Relaxed structures: amorphous Ge31As15Te54

A learned potential made each cell by melting and quenching, and DFT then relaxed it at 0 K.

A cell of the glass, with its volume free (As14Ge30Te52), relaxed in r2SCAN+rVV10:
96
Lattice="14.5293 0 0 0 14.5293 0 0 0 14.5293" pbc="T T T"
Ge 4.089 5.887 0.391
Te 12.507 7.367 0.404
Te 2.409 7.981 0.387
As 14.516 1.296 0.528
Ge 13.262 3.398 0.623
Te 6.439 10.093 0.577
Te 8.374 7.079 0.89
As 10.008 10.097 1.236
Te 10.409 12.646 1.379
Te 2.408 4.295 1.605
Ge 6.181 5.859 1.735
Ge 9.544 4.943 1.772
Ge 12.955 12.502 1.835
Ge 11.914 8.928 2.404
Te 7.511 3.498 2.548
Te 13.712 0.244 2.826
Ge 4.352 2.748 2.764
Te 3.204 11.291 2.807
Te 13.6 4.651 2.874
Ge 3.108 8.584 2.901
Ge 5.852 11.272 2.871
Te 7.03 13.677 2.977
Te 9.706 1.702 3.34
Te 13.662 10.596 3.424
Te 3.025 0.411 3.481
Ge 11.165 5.172 3.652
Te 5.301 7.387 3.659
Te 11.356 7.579 4.573
Te 1.377 8.2 4.749
Ge 9.239 13.213 4.81
Ge 5.242 14.513 4.761
As 4.075 3.83 5.041
Te 8.874 10.481 4.974
As 6.319 10.271 5.091
Ge 10.715 3.248 5.189
As 1.784 2.863 5.332
As 12.926 2.208 5.545
Ge 2.886 10.655 5.588
Te 5.885 2.184 6.042
Te 0.955 12.52 6.003
Te 0.409 5.07 6.204
Te 5.176 12.37 6.354
Te 12.068 14.506 6.547
As 2.971 6.227 7.112
As 9.255 3.224 7.218
Te 5.419 7.365 7.187
Te 8.001 13.88 7.24
As 13.164 3.679 7.534
Ge 2.104 2.36 7.737
Ge 9.973 0.931 7.825
Te 10.166 6.875 8.006
Te 3.261 0.036 8.12
Te 13.94 9.137 8.109
Ge 0.869 11.302 8.312
Ge 1.763 7.931 8.617
Te 11.506 11.619 8.55
Te 3.239 10.125 8.691
As 10.622 4.425 8.939
Te 3.231 4.368 9.006
Te 7.562 9.916 9.03
Te 14.429 1.998 9.104
Te 6.325 5.574 9.093
Ge 8.139 7.35 9.628
Te 13.437 6.412 10.106
Ge 9.959 10.337 10.184
Te 0.461 13.028 10.245
Te 6.401 2.123 10.311
Ge 4.236 0.659 10.444
Te 10.558 0.895 10.376
Ge 12.277 12.79 10.897
Ge 8.184 14.103 10.944
Te 8.917 4.472 11.07
Te 1.365 7.278 11.15
As 12.848 4.172 11.411
As 10.649 8.299 11.53
Te 4.94 12.823 11.468
Te 4.707 8.145 11.711
Ge 7.094 10.029 11.834
Te 2.419 1.803 11.898
As 8.356 7.751 12.045
Ge 2.472 11.512 12.082
Te 9.358 11.828 12.247
Te 4.704 5.421 12.435
Te 13.385 10.585 12.521
As 10.944 5.282 12.645
Ge 6.761 2.751 12.935
Te 12.894 0.303 13.205
Te 0.127 4.588 13.278
Te 7.983 0.301 13.603
Ge 11.285 9.393 13.682
Ge 4.039 9.85 13.719
Te 4.318 1.722 13.955
Ge 5.484 13.675 14.04
Ge 13.949 12.581 14.108
Te 1.951 12.956 14.291
Te 10.67 3.305 14.446

A cell of the glass, with its volume free (As16Ge31Te55), relaxed in r2SCAN+rVV10:
102
Lattice="14.7967 0 0 0 14.7967 0 0 0 14.7967" pbc="T T T"
As 12.364 9.083 0.107
Ge 5.522 12.908 0.111
As 0.532 2.938 0.446
Te 4.304 6.784 0.393
Ge 13.117 14.671 1.135
As 6.441 3.67 1.161
Te 8.575 13.714 1.183
Ge 10.313 8.574 1.334
As 3.933 3.517 1.414
Ge 0.857 7.478 1.426
As 3.024 8.732 1.636
Te 10.403 2.493 1.941
Ge 10.543 12.119 1.94
Te 10.789 6.111 2.039
Te 0.097 1.302 2.421
Te 13.733 9.186 2.385
As 4.271 1.327 2.536
Te 7.184 5.867 2.473
Te 5.84 10.296 2.453
Ge 4.506 12.609 2.508
Ge 8.547 0.88 2.915
Te 1.936 11.704 2.87
Te 0.276 5.398 2.959
As 6.592 2.407 3.282
Ge 12.893 6.813 3.411
Te 12.31 13.488 3.364
Te 9.951 10.078 3.453
As 8.403 4.247 4.201
Te 4.315 5.811 4.336
Ge 11.634 1.12 4.598
Te 2.982 1.871 4.664
Te 5.748 13.594 4.656
As 5.083 9.42 4.763
Ge 2.716 10.24 4.865
Te 11.921 3.95 5.226
As 1.218 8.294 5.248
Te 9.16 0.393 5.381
Ge 5.068 3.422 5.498
Te 12.323 6.741 5.947
Ge 5.961 11.376 5.959
As 7.24 4.801 6.209
Ge 2.685 6.525 6.202
Te 13.555 0.347 6.346
Te 13.112 10.43 6.414
Te 2.363 12.365 6.351
Te 8.155 8.13 6.478
Te 0.882 4.5 6.719
Te 8.405 10.918 6.751
Ge 13.455 2.932 7.166
Ge 0.427 9.253 7.342
As 8.727 3.463 7.641
Ge 4.461 0.12 8.246
Te 4.46 3.077 8.241
Te 4.254 7.23 8.153
Te 4.373 11.647 8.175
Te 10.775 13.496 8.17
Ge 13.277 12.265 8.374
Te 7.127 14.44 8.5
Ge 1.86 3.314 8.826
Ge 9.435 8.044 8.8
Ge 2.135 10.134 8.934
Ge 12.901 0.233 9.159
Te 1.063 0.888 9.25
Te 0.082 7.445 9.25
As 7.147 2.845 9.499
Te 12.141 2.839 9.523
Te 9.547 5.403 9.488
Ge 11.942 8.19 9.466
Ge 7.542 11.414 9.776
As 6.976 5.268 10.106
As 2.566 7.988 10.116
Ge 10.068 11.959 10.218
Te 12.399 10.673 10.486
Te 1.208 11.929 10.577
Te 7.653 8.805 10.66
Te 9.322 1.74 10.884
Te 4.138 0.059 11
Te 1.235 4.473 11.099
Ge 6.878 14.771 11.281
Ge 3.839 12.174 11.399
Ge 14.556 2.13 11.502
Te 11.203 7.181 11.849
Te 13.02 14.165 11.853
Te 4.165 4.374 12.139
Ge 9.708 9.403 12.419
Te 7.293 12.325 12.439
Te 10.342 13.469 12.397
Te 6.832 5.423 12.711
Te 0.7 9.248 12.745
Te 4.924 8.357 12.943
Te 9.417 3.147 13.189
Te 1.657 1.176 13.549
Te 0.171 6.721 13.862
Ge 3.957 2.44 13.978
Te 2.961 12.426 13.968
Te 12.962 3.284 14.099
Ge 2.949 9.731 14.108
Te 6 0.736 14.233
Ge 11.593 11.443 14.52
As 11.322 1.233 14.571
Te 8.254 8.673 14.58
Te 14.011 12.476 14.743

A cell of the glass, with its volume free (As14Ge31Te53), relaxed in r2SCAN+rVV10:
98
Lattice="14.7184 0 0 0 14.7184 0 0 0 14.7184" pbc="T T T"
Ge 9.147 2.88 0.114
As 9.608 11.085 0.193
Te 13.663 9.238 0.448
Te 4.452 4.483 0.489
Te 4.681 8.961 0.851
Te 8.649 5.28 1.258
Ge 11.819 10.831 1.381
Te 11.037 1.937 1.68
Te 13.262 13.014 1.8
As 7.129 0.232 1.861
Te 12.093 6.007 1.921
Ge 14.382 4.76 2.077
Te 1.634 1.334 2.247
Ge 6.254 4.875 2.354
Te 1.437 6.603 2.651
As 5.125 1.289 2.906
Ge 13.789 8.252 3.025
Te 8.466 8.495 3.205
As 8.464 1.694 3.325
Te 14.152 2.462 3.419
Ge 10.371 4.401 3.377
Te 6.676 12.135 3.422
Te 5.848 7.047 3.679
Te 11.148 9.811 3.672
As 4.317 10.99 3.798
Te 0.904 10.457 3.87
As 6.468 3.041 4.046
Te 12.718 13.617 4.402
Te 2.95 13.017 4.691
Ge 8.876 14.271 4.886
Ge 7.567 10.209 5.014
Ge 4.924 14.685 5.001
Ge 0.467 5.818 5.405
Ge 13.187 11.178 5.423
Te 9.105 5.858 5.584
Te 10.498 1.594 5.86
Te 12.703 4.528 5.952
Ge 5.238 10.03 5.954
Te 3.202 1.648 6.173
Ge 1.66 9.432 6.171
As 3.73 8.039 6.329
Te 9.328 11.44 6.531
Ge 8.154 3.314 6.582
Te 6.959 0.221 6.699
Te 14.34 7.95 6.785
Te 14.305 0.861 7.509
Te 1.899 4.602 7.544
Ge 10.803 5.424 7.552
Ge 14.287 3.451 7.839
Te 5.545 4.577 7.827
Te 1.843 11.45 7.853
Te 12.968 12.446 7.944
Te 7.46 7.756 8.09
Te 5.383 11.498 8.09
As 11.197 9.163 8.234
Te 11.668 1.042 8.337
Ge 7.772 12.722 8.264
Te 3.482 0.889 8.793
Te 3.455 7.722 8.949
Te 9.468 3.674 8.986
As 11.913 6.954 9.176
Ge 7.363 5.442 9.647
Ge 9.288 8.723 9.667
Ge 12.707 10.518 9.661
Ge 4.5 3.133 9.76
Ge 1.077 5.849 9.849
Ge 2.12 9.879 9.899
Te 13.434 4.138 10.189
Ge 5.843 8.728 10.31
Te 0.808 13.212 10.741
Te 7.642 0.378 10.781
As 10.068 6.713 10.857
Te 14.57 9.02 10.9
Te 14.322 1.029 11.066
Te 8.132 10.481 11.231
Te 2.826 4.398 11.333
Te 6.559 2.88 11.456
As 3.953 10.302 11.629
Te 11.863 12.117 11.571
As 4.648 12.655 11.674
Te 6.214 6.601 12.118
Te 10.55 3.246 12.646
Ge 10.349 10.35 12.682
Ge 2.527 13.388 12.69
Te 11.328 7.911 12.822
Te 1.919 7.482 13.209
Te 3.171 1.125 13.304
Ge 7.728 14.424 13.332
As 13.666 0.338 13.523
Ge 2.938 9.843 13.83
Te 5.998 12.515 13.927
Ge 4.385 6.851 14.017
Ge 12.47 2.405 14.186
Te 14.673 4.091 14.202
Ge 0.907 1.553 14.484
Te 10.017 13.635 14.454
As 6.977 1.713 14.606
Te 1.685 11.944 14.714

A cell of the glass, with its volume free (As16Ge31Te55), relaxed in r2SCAN+rVV10:
102
Lattice="14.7905 0 0 0 14.7905 0 0 0 14.7905" pbc="T T T"
Te 11.585 0.905 0.059
Te 12.129 8.927 0.456
Te 2.177 3.096 0.58
Ge 9.841 13.703 0.939
Te 13.789 4.201 1.038
Te 11.104 4.941 1.007
Te 0.925 11.162 0.959
Te 1.945 7.285 1.253
Ge 6.976 5.387 1.48
Ge 12.702 0.207 2.228
Te 7.791 11.298 2.221
Te 5.01 3.668 2.276
As 4.593 13.737 2.421
Te 8.362 0.585 2.56
Te 11.651 12.664 2.649
Te 0.479 0.344 2.695
Te 5.912 7.62 2.817
Te 9.683 8.312 3.22
Ge 14.66 5.525 3.276
Ge 6.838 13.401 3.344
Te 13.989 9.288 3.427
Te 3.575 11.681 3.653
As 3.862 0.896 3.787
Te 8.644 4.497 3.791
Ge 3.88 6.061 3.851
Te 11.947 1.98 4.112
Ge 9.394 10.794 4.343
Ge 6.331 3.589 4.52
Ge 11.939 8.11 4.537
Te 12.303 5.522 4.734
Ge 14.435 1.423 4.947
Ge 7.65 6.875 4.866
Te 2.804 8.631 5.009
Te 0.965 3.667 5.108
Te 13.997 12.248 5.157
Ge 10.204 0.162 5.27
As 5.897 1.278 5.269
As 6.778 12.988 5.839
As 0.307 8.728 5.882
As 2.942 14.734 5.866
Te 7.094 10.327 5.964
Ge 4.324 12.652 5.978
Te 5.324 5.322 6.167
Ge 14.113 14.378 6.696
Te 8.656 1.825 6.829
As 0.799 11.031 6.82
Ge 14.038 5.369 6.94
Te 11.729 9.264 6.871
As 4.175 1.847 6.963
Te 9.67 6.079 7.463
Ge 3.752 8.487 7.609
Te 11.757 0.242 7.658
Te 10.165 12.577 7.782
Te 12.655 3.351 8.121
Te 3.939 11.268 8.156
Ge 12.096 7.034 8.305
Ge 8.517 10.204 8.293
Ge 7.821 14.211 8.274
Te 2.245 5.486 8.379
Te 1.253 14.363 8.6
Te 7.644 7.603 8.657
Te 1.204 8.029 8.72
Ge 9.925 3.666 8.856
Te 14 10.956 8.968
Te 5.006 0.606 9.182
Ge 0.574 2.034 9.688
Te 6.716 11.556 9.94
Te 7.088 4.659 10.23
Te 11.129 12.015 10.437
As 0.962 12.359 10.353
Te 8.921 0.868 10.554
Te 11.469 8.166 10.643
Ge 6.57 2.126 10.71
Ge 3.627 5.388 10.77
Te 3.92 8.171 10.882
Te 13.248 1.041 11.06
As 2.513 2.178 11.462
Ge 8.732 11.986 11.621
Te 11.045 4.006 11.656
As 2.983 14.539 11.888
As 12.471 6.179 12.001
Ge 14.265 13.646 11.965
Te 1.227 5.283 12.129
As 7.977 8.424 12.1
Te 1.064 9.204 12.251
Ge 8.625 4.719 12.425
Ge 5.576 8.187 12.852
As 5.577 2.23 12.978
Te 8.822 14.213 13.012
Te 5.332 14.391 13.094
As 0.744 2.443 13.158
Te 12.479 12.177 13.238
Te 8.556 10.406 13.705
Te 5.227 5.72 13.836
As 8.699 6.782 13.809
Te 1.171 14.522 13.841
Ge 14.04 10.18 13.929
Ge 11.194 6.823 14.008
Te 7.898 2.815 14.126
Ge 2.619 5.448 14.328
Te 4.886 10.245 14.328
Ge 2.419 9.405 14.517

A cell of the glass, with its volume free (As14Ge31Te53), relaxed in r2SCAN+rVV10:
98
Lattice="14.6107 0 0 0 14.6107 0 0 0 14.6107" pbc="T T T"
As 7.829 11.668 0.044
Te 11.69 4.881 0.084
Te 8.61 0.213 0.208
Ge 9.19 8.316 0.248
Te 12.048 11.413 0.292
Te 1.502 13.046 0.296
Te 7.789 6.095 0.752
Te 0.43 8.122 1.077
Te 3.101 1.887 1.4
Te 3.899 5.853 1.412
Ge 8.801 2.474 1.462
Te 0.058 3.965 1.657
Ge 14.085 12.334 1.751
Ge 5.414 1.083 2.31
Ge 2.694 7.97 2.393
Te 11.487 6.43 2.623
As 7.913 11.585 2.566
Te 4.168 10.097 2.689
Te 6.691 3.281 2.836
As 9.881 13.129 2.833
Ge 2.471 4.003 2.905
Te 8.952 9.222 2.938
Ge 14.19 6.286 2.987
Te 10.803 2.406 3.107
Ge 11.78 9.885 3.071
As 13.08 14.167 3.054
Te 0.036 10.674 3.637
Te 0.769 0.618 3.739
Ge 9.52 4.679 3.86
Te 4.621 13.961 4.138
Te 8.588 0.191 4.459
As 10.893 11.669 4.59
Te 6.7 6.616 4.836
Te 2.214 7.32 5.006
As 13.093 12.674 5.035
Te 12.215 8.01 5.106
As 6.853 12.934 5.127
Ge 3.613 9.753 5.231
Te 3.807 3.339 5.453
Ge 4.372 5.832 5.798
Ge 14.166 1.433 5.871
Te 2.037 11.651 6.209
Te 14.07 4.007 6.319
Te 11.788 0.427 6.352
Te 9.974 4.545 6.483
Te 5.854 9.729 6.57
Ge 10.612 9.68 6.595
Te 6.499 2.664 6.843
Ge 8.027 6.172 7.108
As 6.307 13.671 7.494
As 4.757 0.958 7.886
Te 9.654 12.443 7.886
Te 0.949 0.669 8.036
Ge 9.314 8.072 8.113
Te 12.786 10.051 8.171
Te 4.263 6.462 8.304
Ge 5.206 11.578 8.271
Te 0.245 6.747 8.422
Te 8.737 1.783 8.539
Ge 13.004 14.111 8.644
Ge 14.414 2.963 8.69
As 2.837 12.061 8.668
Ge 6.506 5.215 8.933
As 8.008 13.964 9.299
Te 10.749 6.465 9.728
Ge 12.929 7.945 9.719
Te 2.321 9.763 9.826
Te 12.344 1.835 9.993
Ge 0.766 4.778 10.044
Ge 8.02 9.095 10.038
Ge 11.295 11.976 10.006
Te 5.153 0.932 10.489
Te 6.37 11.077 10.535
As 3.087 4.604 10.689
Ge 6.625 3.23 10.797
Te 7.16 6.816 11.138
Te 14.134 12.47 11.314
Te 9.869 10.038 11.639
Te 10.29 13.982 11.612
Te 1.745 1.165 11.829
Te 9.089 3.283 11.896
Te 2.953 6.946 11.887
Ge 13.933 2.096 12.181
Te 13.83 4.798 12.178
Te 3.182 10.931 12.172
Te 13.293 8.247 12.263
Ge 10.63 7.511 12.419
Ge 2.607 3.529 12.87
Ge 12.365 13.41 13.088
Te 5.318 3.739 13.21
Ge 5.32 6.519 13.312
As 0.775 11.154 13.263
Te 6.797 9.355 14.119
Te 12.637 1.179 14.255
Ge 9.217 4.18 14.34
Ge 1.469 5.558 14.291
As 6.044 0.524 14.582
Te 5.385 12.602 14.563

A cell of the glass, with its volume free (As16Ge31Te55), relaxed in r2SCAN+rVV10:
102
Lattice="14.865 0 0 0 14.865 0 0 0 14.865" pbc="T T T"
Te 7.421 9.307 0.347
Ge 4.76 10.094 0.284
Te 13.234 12.938 0.362
Te 10.731 8.703 0.489
Ge 10.284 0.587 0.67
Te 5.812 5.276 0.852
Te 9.139 13.106 0.914
As 8.438 2.075 1.342
Ge 0.889 13.326 1.252
As 4.193 2.204 1.418
Te 9.692 4.352 1.364
Ge 12.178 3.546 1.517
Ge 3.864 6.79 1.698
As 1.951 3.119 1.774
As 12.346 1.121 1.917
As 14.862 6.152 1.989
Te 1.945 11.065 1.956
Te 4.901 12.902 2.006
Ge 14.494 9.974 2.211
Ge 12.567 11.527 2.574
As 10.541 10.131 2.671
As 5.842 3.447 2.775
As 2.189 5.303 2.848
Ge 3.74 0.254 2.891
Ge 6.787 9.526 3.151
Te 1.177 14.712 3.446
Te 13.294 4.745 3.577
Te 8.162 7.178 3.561
Te 4.313 8.598 3.599
Te 8.534 0.959 3.697
Te 0.355 8.015 3.774
Ge 11.146 0.712 4.067
As 11.452 8.431 4.333
Te 12.249 13.159 4.573
Te 4.65 4.643 4.818
Te 5.006 0.704 5.111
Ge 6.929 5.85 5.441
Te 7.069 11.181 5.448
Te 14.205 2.173 5.504
Ge 5.241 13.028 5.848
Te 10.494 4.113 5.94
Te 13.225 9.693 5.896
Te 9.512 8.778 6.119
As 7.935 3.664 6.279
Te 2.703 12.3 6.413
Ge 11.294 1.517 6.538
Ge 4.351 9.407 6.834
Te 8.662 0.65 7.199
Te 2.064 7.726 7.345
Te 13.578 6.138 7.39
Te 14.44 0.134 7.533
Te 6.214 7.389 7.454
Ge 2.261 0.596 7.609
Ge 11.289 10.031 7.594
Ge 14.219 3.659 7.685
Ge 4.024 5.779 8.105
Ge 10.958 6.037 8.108
Te 6.069 13.591 8.308
Te 1.854 3.322 8.404
Te 11.086 12.513 8.385
As 7.55 4.576 8.58
Te 0.191 11.361 8.571
Ge 3.873 12.308 8.76
Te 5.526 2.962 8.884
Ge 1.859 9.441 9.298
Te 7.961 9.94 9.267
Te 12.908 2.131 9.454
As 4.211 10.032 9.488
Te 12.046 8.539 9.664
Te 8.909 0.686 9.934
Ge 8.853 12.369 9.989
Ge 8.906 3.278 10.176
Te 2.712 14.231 10.198
Te 11.306 4.425 10.427
Te 4.298 6.529 10.709
Ge 12.477 11.491 10.72
Ge 0.708 12.62 10.846
Ge 0.651 2.524 10.929
Ge 9.777 9.103 10.888
Ge 5.176 4.155 11.22
Te 0.242 5.193 11.215
Te 13.435 13.958 11.471
Te 0.873 8.739 11.617
Te 9.208 6.9 12.09
Te 10.21 11.325 12.272
Te 7.53 3.777 12.414
Te 3.364 2.599 12.467
As 1.358 11.082 12.734
Te 5.039 11.497 12.829
Te 10.37 0.509 12.943
Te 6.74 7.82 12.862
Ge 13.712 10.985 13.186
As 8.28 13.679 13.318
Te 6.257 0.561 13.523
Te 14.337 1.984 13.672
As 0.273 5.607 13.778
As 13.004 4.216 14.093
Te 2.135 14.514 14.125
Ge 1.58 3.557 14.238
Te 3.222 7.965 14.337
Ge 4.63 13.545 14.319
Te 13.634 8.789 14.843
